Relaxed point defects in SiO4Li4 (Cmcm)

Each is one defect in a periodic cell, named by the atoms that it adds and removes. Nearby atoms may have rearranged, and its site needn't be the most stable one. Unless it was free, the lattice is the bulk crystal's, which may come from another functional.

One O vacancy (Li48O47Si12, charge +2), loosely relaxed in r2SCAN:
107
Lattice="-7.525 0 -5.8697 7.525 0 -5.8697 3.7625 -10.8994 0" pbc="T T T"
Li 2.601 -5.553 -10.346
Si -0.005 -4.822 -10.279
O 1.386 -3.955 -10.286
O 2.377 -7.622 -10.237
Li -1.123 -2.044 -10.206
Li 1.116 -2.038 -10.21
Si 3.761 -8.101 -9.646
O 0.007 -5.748 -8.91
O 3.75 -2.162 -8.93
Li 1.139 -7.255 -8.767
O 3.765 -5.208 -8.755
Li 2.529 -3.646 -8.81
Li 5.001 -3.644 -8.818
Li -1.255 -0.021 -8.756
Li 1.254 -0.023 -8.754
O 3.762 -9.397 -8.748
O -0.07 -8.741 -8.666
O 0 -1.478 -8.678
O 2.411 -7.016 -7.4
O 5.115 -7.019 -7.402
Si 3.764 -6.084 -7.351
Li 4.86 -1.651 -7.411
Li -4.862 -1.647 -7.417
O 1.359 -10.562 -7.32
O 6.167 -10.565 -7.32
O -1.439 -10.532 -7.329
O 8.962 -10.532 -7.329
Si -0.024 -9.694 -7.312
Si 7.547 -9.694 -7.31
O -2.379 -6.958 -7.34
Li -1.132 -5.231 -7.325
Li 1.093 -5.208 -7.335
Li 6.43 -5.202 -7.337
O -1.39 -3.301 -7.345
O 1.396 -3.3 -7.346
O 6.132 -3.284 -7.337
Si 0.001 -2.439 -7.329
Li -2.639 -1.63 -7.341
Li 2.639 -1.634 -7.334
Li 2.587 -8.951 -7.161
Li 4.938 -8.952 -7.161
O -3.769 -5.129 -5.999
O 3.767 -5.142 -6.018
O 0.003 -1.513 -5.965
O 7.523 -1.457 -5.977
O -0.004 -8.764 -5.949
O 7.527 -8.762 -5.949
Li -1.23 -7.281 -5.89
Li 1.218 -7.256 -5.877
Li 6.305 -7.255 -5.877
Li 8.753 -7.279 -5.889
Li -4.998 -3.597 -5.887
Li -2.545 -3.599 -5.891
Li 2.542 -3.615 -5.877
Li 4.997 -3.611 -5.872
Li -6.125 -0.216 -5.893
Li 6.126 -0.213 -5.894
Li -1.237 -0.052 -5.851
O -0.007 -5.78 -5.761
O 7.529 -5.775 -5.763
O -3.792 -2.103 -5.78
O 3.791 -2.109 -5.775
Li 1.238 -0.052 -5.85
O 3.763 -9.446 -5.74
Li -2.604 -5.554 -4.48
Li -1.072 -9.305 -4.355
Li 1.141 -9.29 -4.419
Li 6.383 -9.289 -4.418
Li 8.596 -9.304 -4.357
Si 3.762 -8.466 -4.424
O -2.38 -7.623 -4.37
O 2.375 -7.601 -4.419
O 5.149 -7.6 -4.418
Li 2.645 -5.631 -4.419
Li 4.878 -5.63 -4.415
Si 0.004 -4.819 -4.413
O -1.393 -3.959 -4.424
O 1.401 -3.97 -4.419
O 6.128 -3.966 -4.412
Li -1.115 -2.029 -4.402
Li 1.12 -2.036 -4.398
Si -3.764 -1.198 -4.4
Si 3.765 -1.197 -4.399
O -5.152 -0.312 -4.364
O -2.378 -0.332 -4.387
O 2.379 -0.331 -4.389
O 5.152 -0.308 -4.368
O 3.761 -9.414 -3.068
O 3.776 -2.151 -3.055
Li 1.222 -7.176 -2.985
Li 6.3 -7.179 -2.983
O -0.009 -5.741 -3.039
Li -1.217 -0.039 -2.952
Li 1.215 -0.039 -2.954
Li -1.14 -7.253 -2.901
Li 2.533 -3.647 -2.943
Li 4.988 -3.649 -2.934
O 0.069 -8.742 -2.796
O 3.759 -5.154 -2.842
O -0.002 -1.496 -2.833
Li 2.435 -8.806 -1.888
Li 5.083 -8.806 -1.883
O 2.373 -6.961 -1.471
Si 3.758 -6.082 -1.48
Li 1.13 -5.225 -1.457
O 1.387 -3.284 -1.47
Si -0.002 -2.422 -1.472

One O vacancy (Li48O47Si12, charge -2), loosely relaxed in r2SCAN:
107
Lattice="-7.525 0 -5.8697 7.525 0 -5.8697 3.7625 -10.8994 0" pbc="T T T"
Si 3.848 -8.49 -10.271
O 2.376 -7.642 -10.271
Li 2.672 -5.731 -10.272
Si 0.002 -4.839 -10.272
O 1.363 -3.924 -10.272
Li -1.16 -2.048 -10.272
Li 1.084 -1.994 -10.271
O 3.655 -9.475 -8.89
O 0.049 -5.785 -8.932
O 3.779 -2.116 -8.912
Li 4.945 -10.889 -8.82
Li -1.206 -7.257 -8.784
Li 1.264 -7.306 -8.807
Li 2.551 -3.592 -8.844
Li -1.287 -0.034 -8.81
O 0.002 -8.782 -8.696
O 3.713 -5.102 -8.688
O -0.046 -1.494 -8.728
Li 1.256 -5.214 -7.482
O 6.112 -10.564 -7.354
Li 2.638 -8.935 -7.354
Li 4.87 -8.839 -7.437
O 2.467 -7.029 -7.386
O 5.215 -6.893 -7.38
Si 3.795 -6.083 -7.36
Li 6.535 -5.237 -7.357
O -1.399 -3.294 -7.377
O 1.406 -3.226 -7.402
Si -0.014 -2.422 -7.361
Li -2.655 -1.648 -7.352
O -1.413 -10.564 -7.32
O 1.346 -10.607 -7.325
O 8.872 -10.607 -7.349
Si -0.02 -9.704 -7.328
Si 7.505 -9.704 -7.346
O -2.309 -6.893 -7.295
Li -0.99 -5.237 -7.317
O 6.126 -3.294 -7.296
Li -4.895 -1.628 -7.34
Li 2.63 -1.628 -7.334
Li 4.871 -1.648 -7.322
Li -2.654 -8.839 -7.237
O 0.004 -8.756 -5.982
O 7.527 -8.782 -5.978
O 0.298 -5.661 -5.994
O 3.735 -5.162 -5.99
O -3.812 -5.101 -5.985
O -0.027 -1.47 -6.013
Li -2.58 -10.889 -5.854
Li 2.514 -10.889 -5.874
Li 6.319 -7.257 -5.89
Li 8.789 -7.306 -5.866
Li 1.287 -7.237 -5.93
Li 2.396 -3.701 -5.853
Li 4.945 -3.679 -5.871
Li -2.496 -3.625 -5.87
O 7.479 -1.494 -5.945
Li 1.216 0 -5.876
Li 6.239 -0.034 -5.864
O -3.869 -9.475 -5.783
O 3.768 -9.407 -5.762
Li -1.123 -7.085 -5.755
Li -4.974 -3.592 -5.831
O 3.717 -2.172 -5.76
O -3.747 -2.116 -5.762
O 7.574 -5.784 -5.742
Li -1.119 -9.278 -4.402
Li 6.442 -9.294 -4.403
Li 8.736 -9.292 -4.402
Li 1.113 -9.206 -4.402
Si 3.774 -8.471 -4.402
O 2.388 -7.61 -4.402
O 5.17 -7.609 -4.403
Li 4.766 -5.692 -4.402
Li 2.423 -5.614 -4.403
Li -2.621 -5.498 -4.402
Si -0.196 -5.091 -4.402
O 1.271 -4.003 -4.402
O 6.111 -4.009 -4.402
O -1.391 -3.824 -4.402
Li 1.016 -2.154 -4.402
Li -1.128 -1.982 -4.402
Si -3.758 -1.184 -4.402
Si 3.713 -1.234 -4.402
O 5.103 -0.375 -4.402
O -5.163 -0.345 -4.402
O -2.389 -0.285 -4.402
O 2.344 -0.341 -4.402
O 3.768 -9.406 -3.041
Li -1.124 -7.085 -3.049
Li 2.397 -3.701 -2.952
O 3.717 -2.171 -3.045
Li 2.514 -10.889 -2.93
Li 1.287 -7.237 -2.874
Li 4.945 -3.679 -2.933
Li -2.496 -3.625 -2.934
Li 1.216 0 -2.928
O 0.005 -8.756 -2.822
O 0.298 -5.661 -2.81
O 3.735 -5.162 -2.814
O -0.027 -1.47 -2.791
Li 2.638 -8.935 -1.449
O 2.467 -7.029 -1.417
Si 3.795 -6.083 -1.444
O 1.406 -3.226 -1.403
Si -0.014 -2.422 -1.443
Li 1.256 -5.214 -1.323

One O vacancy (Li48O47Si12, charge -1, atomic moments summing to 0.4 μB), loosely relaxed in r2SCAN:
107
Lattice="-7.525 0 -5.8697 7.525 0 -5.8697 3.7625 -10.8994 0" pbc="T T T"
Si 3.884 -8.495 -10.271
O 2.425 -7.613 -10.271
Li 2.659 -5.703 -10.272
Si 0.004 -4.842 -10.272
O 1.38 -3.952 -10.272
Li -1.143 -2.029 -10.272
Li 1.097 -2.009 -10.272
O 3.661 -9.453 -8.879
O 0.021 -5.781 -8.918
O 3.785 -2.14 -8.912
Li 4.948 -10.888 -8.82
Li -1.219 -7.275 -8.786
Li 1.268 -7.29 -8.82
Li 2.536 -3.616 -8.821
Li 5.016 -3.623 -8.791
Li -1.274 -0.022 -8.797
O 0.011 -8.774 -8.689
O 3.738 -5.099 -8.682
O -0.028 -1.506 -8.711
O 6.118 -10.567 -7.351
O 8.879 -10.595 -7.36
Si 7.508 -9.701 -7.351
Li 2.623 -8.903 -7.351
Li 4.856 -8.873 -7.403
O 2.401 -6.962 -7.35
O 5.171 -6.922 -7.369
Li 6.458 -5.267 -7.362
Li 1.179 -5.244 -7.386
O -1.385 -3.314 -7.351
O 1.399 -3.272 -7.361
O -1.407 -10.567 -7.323
O 1.353 -10.595 -7.314
Si -0.017 -9.701 -7.324
O -2.354 -6.922 -7.306
Si 3.772 -6.072 -7.348
Li -1.067 -5.267 -7.312
O 6.14 -3.314 -7.323
Si -0.005 -2.434 -7.348
Li -4.888 -1.618 -7.329
Li -2.646 -1.634 -7.344
Li 2.637 -1.618 -7.346
Li 4.879 -1.634 -7.33
O -0.016 -8.755 -5.969
O 7.536 -8.774 -5.985
O -3.787 -5.099 -5.992
O 3.758 -5.147 -5.977
O -0.014 -1.487 -5.995
O 7.498 -1.505 -5.964
Li -2.577 -10.888 -5.854
Li 2.523 -10.892 -5.873
Li 4.984 -10.892 -5.877
Li 1.243 -7.259 -5.891
Li 6.306 -7.275 -5.889
Li 8.793 -7.29 -5.853
Li 2.491 -3.653 -5.863
Li 4.981 -3.658 -5.872
Li -4.989 -3.616 -5.854
Li -2.509 -3.623 -5.883
Li 6.252 -0.022 -5.877
O -3.864 -9.453 -5.795
O 3.763 -9.402 -5.763
Li -1.251 -7.192 -5.757
O 7.547 -5.782 -5.757
O 0.144 -5.716 -5.839
O 3.745 -2.156 -5.762
O -3.74 -2.14 -5.762
Li -1.104 -9.361 -4.402
Li 6.456 -9.294 -4.402
Li 8.76 -9.276 -4.402
Li 1.124 -9.243 -4.402
Si 3.769 -8.467 -4.402
O 2.379 -7.603 -4.402
O 5.163 -7.603 -4.403
Li 4.855 -5.668 -4.402
Li 2.575 -5.637 -4.402
Li -2.669 -5.472 -4.402
Si -0.051 -4.894 -4.402
O 1.345 -3.952 -4.403
O 6.129 -3.989 -4.402
O -1.374 -3.892 -4.402
Li -1.118 -1.99 -4.402
Li 1.092 -2.045 -4.402
Si -3.756 -1.207 -4.402
Si 3.74 -1.218 -4.402
O -5.166 -0.38 -4.402
O 5.125 -0.356 -4.403
O -2.386 -0.309 -4.403
O 2.356 -0.343 -4.402
O 3.763 -9.402 -3.042
Li -1.251 -7.193 -3.048
O 0.144 -5.717 -2.965
O 3.746 -2.156 -3.042
Li 2.523 -10.892 -2.932
Li 4.984 -10.892 -2.927
Li 1.243 -7.26 -2.913
Li 2.491 -3.653 -2.942
Li 4.981 -3.658 -2.932
O -0.016 -8.755 -2.836
O 3.758 -5.147 -2.827
O -0.014 -1.487 -2.81
Li 2.624 -8.902 -1.453
O 2.401 -6.962 -1.453
Si 3.772 -6.072 -1.456
Si -0.005 -2.434 -1.457
Li 4.857 -8.873 -1.402
Li 1.179 -5.244 -1.418
O 1.399 -3.272 -1.444

One O vacancy (Li96O95Si24), loosely relaxed in r2SCAN:
215
Lattice="-11.2875 -3.6331 5.8697 -11.2875 3.6331 -5.8697 0 -7.2662 -11.7393" pbc="T T T"
O -11.288 -2.133 -14.759
Li -12.511 -3.621 -14.673
Li -10.065 -3.621 -14.673
O -11.288 -5.135 -14.57
Si -18.815 -6.065 -13.203
Si -11.288 -6.071 -13.212
Si -3.76 -6.065 -13.203
Li -16.175 -5.253 -13.203
Li -13.93 -5.252 -13.21
Li -8.645 -5.252 -13.21
Li -6.4 -5.253 -13.203
O -13.666 -3.308 -13.205
O -8.909 -3.308 -13.205
O -11.288 -5.132 -11.852
O -18.802 -5.129 -11.849
O -3.773 -5.129 -11.85
Li -21.32 -7.255 -11.708
Li -1.255 -7.255 -11.708
Li -12.516 -3.63 -11.744
Li -10.059 -3.63 -11.743
O -15.052 -5.77 -11.63
O -7.523 -5.77 -11.63
O -11.287 -2.135 -11.623
O -20.19 -7.605 -10.264
O -17.416 -7.6 -10.27
O -12.677 -7.597 -10.278
O -9.898 -7.597 -10.278
O -5.159 -7.6 -10.27
O -2.385 -7.605 -10.264
Li -19.946 -5.638 -10.264
Li -17.694 -5.648 -10.268
Li -12.41 -5.641 -10.279
Li -10.165 -5.641 -10.279
Li -4.881 -5.648 -10.268
Li -2.629 -5.639 -10.265
Si -15.054 -4.826 -10.274
Si -7.522 -4.826 -10.274
O -16.441 -3.959 -10.273
O -13.663 -3.962 -10.274
O -8.912 -3.962 -10.274
O -6.134 -3.959 -10.273
Li -13.928 -2.012 -10.274
Li -8.647 -2.012 -10.273
Si -11.288 -1.195 -10.267
O -12.677 -0.328 -10.267
O -9.898 -0.328 -10.267
O -15.056 -5.764 -8.914
O -7.519 -5.764 -8.914
O -11.287 -2.13 -8.905
Li -16.28 -7.265 -8.802
Li -6.295 -7.265 -8.802
Li -13.833 -7.243 -8.826
Li -8.742 -7.243 -8.826
Li -17.588 -3.635 -8.805
Li -12.518 -3.628 -8.807
Li -10.057 -3.628 -8.807
Li -4.987 -3.635 -8.805
Li -13.818 0.003 -8.799
Li -8.757 0.003 -8.799
O -15.035 -8.761 -8.695
O -7.54 -8.76 -8.694
O -18.81 -5.133 -8.694
O -11.288 -5.124 -8.706
O -3.765 -5.134 -8.694
O -15.049 -1.495 -8.696
O -7.527 -1.495 -8.696
Li -12.467 -8.847 -7.446
Li -10.108 -8.847 -7.447
O -12.68 -6.933 -7.362
O -9.895 -6.933 -7.362
Si -11.288 -6.068 -7.35
O -17.421 -6.939 -7.336
O -5.154 -6.94 -7.336
Si -18.812 -6.072 -7.336
Si -3.764 -6.072 -7.336
Li -21.458 -5.251 -7.344
Li -16.175 -5.252 -7.336
Li -13.93 -5.25 -7.339
Li -8.645 -5.251 -7.339
Li -6.4 -5.252 -7.335
Li -1.117 -5.251 -7.344
O -16.439 -3.302 -7.339
O -13.661 -3.302 -7.338
O -8.914 -3.302 -7.338
O -6.136 -3.302 -7.339
Si -15.05 -2.436 -7.338
Si -7.525 -2.436 -7.338
Li -17.695 -1.623 -7.341
Li -12.41 -1.614 -7.333
Li -10.165 -1.614 -7.333
Li -4.88 -1.623 -7.341
O -12.674 0.345 -7.327
O -9.901 0.345 -7.327
Si -11.288 1.213 -7.338
O -18.811 -5.131 -5.977
O -11.288 -5.136 -5.991
O -3.765 -5.131 -5.977
O -15.049 -1.497 -5.979
O -7.526 -1.497 -5.979
O -11.288 2.174 -5.986
Li -16.278 -7.262 -5.868
Li -13.81 -7.277 -5.869
Li -8.764 -7.277 -5.87
Li -6.297 -7.262 -5.867
Li -20.043 -3.636 -5.871
Li -17.582 -3.635 -5.871
Li -12.515 -3.639 -5.871
Li -10.06 -3.639 -5.87
Li -4.993 -3.635 -5.871
Li -2.532 -3.636 -5.871
Li -16.283 -0.004 -5.872
Li -13.824 0.002 -5.867
Li -8.751 0.002 -5.867
Li -6.292 -0.004 -5.872
O -15.045 -5.772 -5.766
O -7.53 -5.772 -5.765
O -18.813 -2.136 -5.759
O -11.288 -2.136 -5.761
O -3.761 -2.136 -5.759
Si -11.287 -8.584 -4.497
O -12.664 -7.635 -4.424
O -9.911 -7.635 -4.425
Li -12.399 -5.68 -4.408
Li -10.176 -5.68 -4.408
Li -17.689 -5.646 -4.402
Li -4.886 -5.646 -4.402
Si -15.045 -4.835 -4.405
Si -7.53 -4.835 -4.405
O -16.435 -3.966 -4.404
O -13.658 -3.967 -4.405
O -8.917 -3.967 -4.405
O -6.14 -3.966 -4.404
Li -21.453 -2.017 -4.411
Li -16.171 -2.017 -4.406
Li -13.926 -2.018 -4.405
Li -8.649 -2.018 -4.405
Li -6.405 -2.016 -4.406
Li -1.122 -2.017 -4.411
Si -18.813 -1.196 -4.402
Si -11.288 -1.195 -4.404
Si -3.762 -1.196 -4.402
O -17.425 -0.329 -4.402
O -12.676 -0.326 -4.404
O -9.899 -0.326 -4.404
O -5.15 -0.329 -4.403
Li -12.411 1.625 -4.399
Li -10.164 1.625 -4.399
O -15.044 -5.775 -3.047
O -7.53 -5.774 -3.046
O -18.814 -2.132 -3.04
O -11.287 -2.137 -3.047
O -3.761 -2.132 -3.041
O -15.061 1.49 -3.04
O -7.514 1.49 -3.04
Li -13.802 -7.28 -2.947
Li -8.774 -7.28 -2.947
Li -17.582 -3.635 -2.938
Li -12.514 -3.643 -2.94
Li -10.061 -3.643 -2.94
Li -4.993 -3.635 -2.938
Li -16.285 -0.005 -2.933
Li -13.823 -0.001 -2.937
Li -8.752 -0.001 -2.937
Li -6.291 -0.006 -2.934
O -11.288 -5.136 -2.831
O -15.051 -1.5 -2.83
O -7.524 -1.5 -2.83
O -12.679 -6.935 -1.464
O -9.896 -6.935 -1.464
Si -11.288 -6.074 -1.472
Li -13.924 -5.261 -1.473
Li -8.651 -5.261 -1.472
O -16.438 -3.308 -1.47
O -13.661 -3.307 -1.472
O -8.914 -3.307 -1.471
O -6.137 -3.307 -1.47
Si -15.049 -2.44 -1.472
Si -7.526 -2.44 -1.472
Li -19.933 -1.612 -1.462
Li -17.687 -1.627 -1.467
Li -12.411 -1.623 -1.476
Li -10.164 -1.623 -1.475
Li -4.888 -1.627 -1.467
Li -2.642 -1.612 -1.462
O -20.221 0.349 -1.462
O -17.436 0.322 -1.469
O -12.677 0.326 -1.469
O -9.899 0.326 -1.469
O -5.139 0.322 -1.469
O -2.354 0.349 -1.462
O -11.288 -5.129 -0.111
O -15.051 -1.498 -0.113
O -7.525 -1.498 -0.113
Li -12.518 -3.638 -0.007
Li -10.058 -3.638 -0.007
Li -16.282 -0.001 -0.002
Li -13.823 0.001 -0.007
Li -8.752 0.001 -0.007
Li -6.293 -0.001 -0.002
O -18.807 -2.138 0.108
O -11.288 -2.138 0.105
O -3.768 -2.138 0.108
O -13.66 -3.961 1.467
O -8.915 -3.961 1.467
Li -16.169 -2.014 1.468
Li -13.93 -2.015 1.455
Li -8.646 -2.015 1.456
Li -6.407 -2.014 1.468
Si -18.802 -1.204 1.471
Si -11.288 -1.194 1.454
Si -3.773 -1.204 1.471
O -11.287 -2.134 2.82
Li -12.515 -3.643 2.93
Li -10.06 -3.643 2.93
O -11.288 -5.128 3.034

One O vacancy (Li96O95Si24, charge +1, atomic moments summing to 0.4 μB), loosely relaxed in r2SCAN:
215
Lattice="-11.2875 -3.6331 5.8697 -11.2875 3.6331 -5.8697 0 -7.2662 -11.7393" pbc="T T T"
O -11.287 -2.143 -14.681
O -11.288 -5.127 -14.56
Li -12.534 -3.649 -14.639
Li -10.042 -3.65 -14.638
Si -18.816 -6.058 -13.194
Si -11.288 -6.07 -13.203
Si -3.76 -6.058 -13.194
Li -13.934 -5.254 -13.192
Li -8.641 -5.254 -13.192
Li -16.172 -5.248 -13.194
Li -6.403 -5.248 -13.194
O -13.669 -3.303 -13.188
O -8.906 -3.304 -13.188
Li -12.429 -1.625 -13.122
Li -10.146 -1.625 -13.122
O -18.803 -5.135 -11.829
O -11.288 -5.131 -11.844
O -3.773 -5.135 -11.83
Li -16.282 -7.265 -11.737
Li -6.293 -7.266 -11.737
Li -12.517 -3.638 -11.725
Li -10.058 -3.638 -11.725
O -15.053 -5.767 -11.619
O -7.522 -5.767 -11.619
O -11.288 -2.145 -11.597
O -17.414 -7.594 -10.26
O -12.677 -7.602 -10.27
O -9.899 -7.601 -10.27
O -5.161 -7.594 -10.26
Li -17.656 -5.638 -10.257
Li -12.408 -5.637 -10.278
Li -10.167 -5.637 -10.278
Li -4.92 -5.638 -10.257
Si -15.052 -4.815 -10.268
Si -7.523 -4.816 -10.268
O -13.658 -3.962 -10.264
O -8.918 -3.962 -10.264
O -16.437 -3.947 -10.268
O -6.138 -3.947 -10.268
Li -13.931 -2.011 -10.262
Li -8.645 -2.011 -10.261
O -12.677 -0.327 -10.267
O -9.899 -0.327 -10.267
O -20.192 -7.592 -10.249
O -2.384 -7.59 -10.249
Li -19.881 -5.663 -10.245
Li -2.695 -5.663 -10.246
Si -11.288 -1.191 -10.249
O -15.067 -5.746 -8.905
O -7.508 -5.746 -8.905
O -11.287 -2.125 -8.89
Li -16.278 -7.259 -8.789
Li -6.298 -7.259 -8.789
Li -13.853 -7.196 -8.846
Li -8.722 -7.196 -8.847
Li -17.574 -3.625 -8.797
Li -12.517 -3.622 -8.796
Li -10.058 -3.623 -8.796
Li -5.001 -3.625 -8.797
Li -13.82 0.003 -8.799
Li -8.756 0.004 -8.799
O -15.004 -8.743 -8.678
O -7.572 -8.744 -8.678
O -18.799 -5.134 -8.686
O -11.288 -5.13 -8.699
O -3.776 -5.134 -8.686
O -15.048 -1.488 -8.69
O -7.527 -1.488 -8.69
Li -12.568 -8.819 -7.697
Li -10.009 -8.818 -7.695
O -12.672 -6.953 -7.357
O -9.902 -6.952 -7.357
O -17.418 -6.938 -7.326
O -5.158 -6.938 -7.326
Si -18.804 -6.071 -7.326
Si -11.288 -6.074 -7.347
Si -3.771 -6.07 -7.326
Li -16.176 -5.244 -7.321
Li -13.938 -5.226 -7.33
Li -8.637 -5.229 -7.33
Li -6.399 -5.243 -7.321
O -16.437 -3.296 -7.33
O -13.661 -3.293 -7.331
O -8.914 -3.295 -7.331
O -6.138 -3.296 -7.33
Si -15.05 -2.428 -7.332
Si -7.526 -2.429 -7.332
Li -17.687 -1.614 -7.336
Li -12.412 -1.609 -7.324
Li -10.163 -1.609 -7.324
Li -4.888 -1.614 -7.336
O -12.677 0.357 -7.32
O -9.898 0.357 -7.32
Si -11.288 1.221 -7.332
O -18.815 -5.124 -5.973
O -11.288 -5.148 -5.98
O -3.761 -5.124 -5.973
O -15.047 -1.488 -5.974
O -7.528 -1.488 -5.974
O -11.288 2.2 -5.986
Li -16.279 -7.256 -5.857
Li -13.825 -7.282 -5.893
Li -8.75 -7.282 -5.892
Li -6.296 -7.256 -5.857
Li -20.037 -3.625 -5.862
Li -17.581 -3.627 -5.866
Li -12.515 -3.627 -5.869
Li -10.06 -3.628 -5.87
Li -4.994 -3.627 -5.866
Li -2.538 -3.625 -5.862
Li -16.281 0.005 -5.867
Li -13.824 0.006 -5.859
Li -8.751 0.007 -5.859
Li -6.295 0.005 -5.867
O -15.033 -5.773 -5.757
O -7.542 -5.774 -5.756
O -18.813 -2.132 -5.761
O -11.287 -2.132 -5.759
O -3.762 -2.132 -5.761
O -12.678 -7.643 -4.41
O -9.897 -7.643 -4.41
Li -17.692 -5.636 -4.395
Li -12.422 -5.634 -4.413
Li -10.154 -5.634 -4.413
Li -4.883 -5.636 -4.395
Si -15.047 -4.83 -4.4
Si -7.528 -4.83 -4.4
O -16.436 -3.965 -4.402
O -13.656 -3.965 -4.402
O -8.919 -3.965 -4.402
O -6.14 -3.965 -4.402
Li -21.451 -2.021 -4.417
Li -16.17 -2.012 -4.404
Li -13.928 -2.015 -4.401
Li -8.648 -2.015 -4.401
Li -6.405 -2.012 -4.404
Li -1.124 -2.021 -4.418
Si -18.811 -1.191 -4.405
Si -11.288 -1.196 -4.4
Si -3.764 -1.191 -4.405
O -17.427 -0.317 -4.4
O -12.673 -0.323 -4.398
O -9.902 -0.323 -4.398
O -5.148 -0.318 -4.4
Li -12.41 1.61 -4.379
Li -10.166 1.61 -4.379
Si -11.288 -8.456 -4.258
O -15.042 -5.772 -3.042
O -7.533 -5.772 -3.042
O -18.814 -2.127 -3.043
O -11.288 -2.141 -3.047
O -3.761 -2.127 -3.043
O -15.054 1.496 -3.033
O -7.521 1.496 -3.033
Li -13.844 -7.275 -2.915
Li -8.731 -7.275 -2.915
Li -17.582 -3.629 -2.936
Li -12.517 -3.636 -2.936
Li -10.059 -3.637 -2.936
Li -4.993 -3.629 -2.936
Li -16.283 -0.001 -2.934
Li -13.824 -0.002 -2.932
Li -8.751 -0.001 -2.932
Li -6.293 -0.001 -2.934
O -11.288 -5.15 -2.843
O -15.052 -1.494 -2.826
O -7.523 -1.494 -2.826
O -12.673 -6.947 -1.472
O -9.902 -6.947 -1.472
Si -11.288 -6.073 -1.472
Li -13.932 -5.247 -1.467
Li -8.643 -5.248 -1.467
O -16.442 -3.3 -1.467
O -13.663 -3.3 -1.471
O -8.912 -3.301 -1.471
O -6.133 -3.299 -1.467
Si -15.052 -2.435 -1.468
Si -7.523 -2.435 -1.468
Li -19.915 -1.629 -1.488
Li -17.678 -1.625 -1.468
Li -12.415 -1.618 -1.49
Li -10.161 -1.618 -1.49
Li -4.896 -1.625 -1.468
Li -2.66 -1.63 -1.489
O -17.438 0.33 -1.469
O -12.678 0.333 -1.466
O -9.897 0.333 -1.466
O -5.137 0.33 -1.469
O -20.234 0.369 -1.463
O -2.342 0.369 -1.463
O -11.288 -5.13 -0.118
O -15.053 -1.494 -0.109
O -7.523 -1.494 -0.109
Li -12.52 -3.635 -0.012
Li -10.056 -3.635 -0.012
Li -21.243 -0.081 0.004
Li -1.332 -0.08 0.004
Li -13.826 0 -0.006
Li -8.75 0.001 -0.006
O -18.817 -2.12 0.111
O -11.288 -2.132 0.075
O -3.757 -2.12 0.111
Li -13.929 -2.017 1.439
Li -8.647 -2.017 1.439
Si -11.288 -1.197 1.427
O -13.661 -3.959 1.465
O -8.914 -3.959 1.465
Li -16.162 -2.008 1.476
Li -6.414 -2.008 1.476
Si -18.801 -1.197 1.481
Si -3.774 -1.197 1.481
O -11.287 -2.163 2.776
Li -12.516 -3.67 2.913
Li -10.059 -3.67 2.914
O -11.288 -5.13 3.033
